Relaxed structures: R-3c AlF3(11-20) on P4mm BaTiO3(110)

2 cells of AlF3(11-20) on 3 of BaTiO3(110), with [2-201] along [1-11]; the film is strained by +1.6% and −2.9% in the plane and +1.3% along its normal. The learned potential PET-MAD placed the film on the substrate, for up to three pairs of terminations. DFT then relaxed up to 6 Å on each side of the interface, with the rest of the substrate held and the rest of the film rigid, and the same atoms of each slab alone.

The strained slab of R-3c AlF3(11-20) alone (32 Al and 96 F atoms), relaxed in r2SCAN+rVV10:
128
Lattice="4.0379 5.6231 0 -8.0758 5.6231 0 0 0 33.6" pbc="T T F"
F -4.795 3.559 6.881
F 0.512 5.248 6.907
F -0.608 0.672 6.959
F -3.666 8.127 6.984
F -0.092 2.978 7.84
F -4.136 5.8 7.838
Al -1.05 1.526 8.293
Al -5.124 4.36 8.278
Al 0.881 4.426 8.282
Al -3.19 7.258 8.297
F 1.924 5.793 8.888
F -2.119 8.608 8.888
F -2.176 2.653 9.113
F 1.985 3.303 9.13
F -6.222 5.482 9.13
F -2.062 6.129 9.117
F -0.065 1.298 9.733
F -4.1 4.096 9.688
F -0.138 4.686 9.696
F -4.175 7.479 9.738
F -0.1 7.207 10.217
F -4.136 10.012 10.223
Al -3.111 2.971 10.645
Al -1.126 5.817 10.647
Al -7.151 5.781 10.665
Al -5.165 8.624 10.664
F -2.122 4.396 11.1
F -6.158 7.202 11.13
F -2.091 1.877 11.621
F 1.889 4.103 11.622
F -6.129 4.679 11.621
F -2.144 6.914 11.622
F -0.084 0.457 12.131
F -4.117 3.282 12.116
F -0.12 5.504 12.118
F -4.16 8.325 12.134
F -0.098 2.984 12.618
F -4.14 5.8 12.621
Al -1.11 1.581 13.092
Al -5.148 4.392 13.092
Al 0.909 4.393 13.093
Al -3.129 7.204 13.093
F 1.916 5.8 13.569
F -2.122 8.611 13.569
F -2.115 2.694 14.073
F 1.914 3.28 14.073
F -6.152 5.505 14.073
F -2.124 6.091 14.073
F -0.096 1.287 14.54
F -4.134 4.099 14.54
F -0.108 4.683 14.54
F -4.146 7.495 14.54
F -0.1 7.204 15.047
F -4.138 10.015 15.047
Al -3.129 2.987 15.522
Al -7.167 5.798 15.522
Al -1.11 5.798 15.522
Al -5.148 8.61 15.522
F -2.122 4.394 15.998
F -6.159 7.206 15.998
F -2.124 1.874 16.503
F 1.923 4.1 16.503
F -6.162 4.686 16.503
F -2.115 6.911 16.503
F -0.108 0.466 16.969
F -4.146 3.277 16.969
F -0.096 5.505 16.97
F -4.134 8.316 16.97
F -0.1 2.986 17.477
F -4.138 5.798 17.477
Al -1.11 1.581 17.951
Al -5.148 4.392 17.951
Al 0.909 4.393 17.951
Al -3.129 7.204 17.951
F 1.916 5.8 18.427
F -2.122 8.611 18.427
F -2.115 2.694 18.932
F 1.914 3.28 18.932
F -6.152 5.505 18.932
F -2.124 6.091 18.932
F -0.096 1.287 19.399
F -4.134 4.099 19.399
F -0.108 4.683 19.399
F -4.146 7.495 19.399
F -0.1 7.204 19.906
F -4.138 10.015 19.906
Al -3.129 2.987 20.381
Al -7.167 5.798 20.381
Al -1.11 5.798 20.38
Al -5.148 8.61 20.38
F -2.122 4.394 20.857
F -6.159 7.206 20.857
F 1.889 4.104 21.341
F -2.149 6.916 21.341
F -2.12 1.868 21.377
F -6.158 4.679 21.377
F -0.076 0.469 21.854
F -4.114 3.28 21.854
F -0.122 5.516 21.854
F -4.16 8.327 21.854
F -0.119 2.99 22.368
F -4.157 5.801 22.368
Al -1.097 1.56 22.831
Al -5.135 4.371 22.831
Al 0.892 4.405 22.817
Al -3.146 7.216 22.817
F 1.934 5.783 23.265
F -2.104 8.594 23.265
F 1.898 3.252 23.733
F -2.14 6.064 23.733
F -2.067 2.662 23.834
F -6.105 5.474 23.834
F -0.042 4.704 24.343
F -4.08 7.515 24.343
F -0.152 1.244 24.36
F -4.19 4.055 24.36
F -0.031 7.148 24.632
F -4.069 9.96 24.632
Al -3.103 2.952 25.238
Al -7.141 5.764 25.238
Al -1.16 5.84 25.179
Al -5.198 8.651 25.179
F -2.065 4.368 25.652
F -6.103 7.18 25.652
F 2.325 3.917 26.457
F -1.712 6.728 26.457
F -3.043 2.353 26.762
F -7.081 5.165 26.762
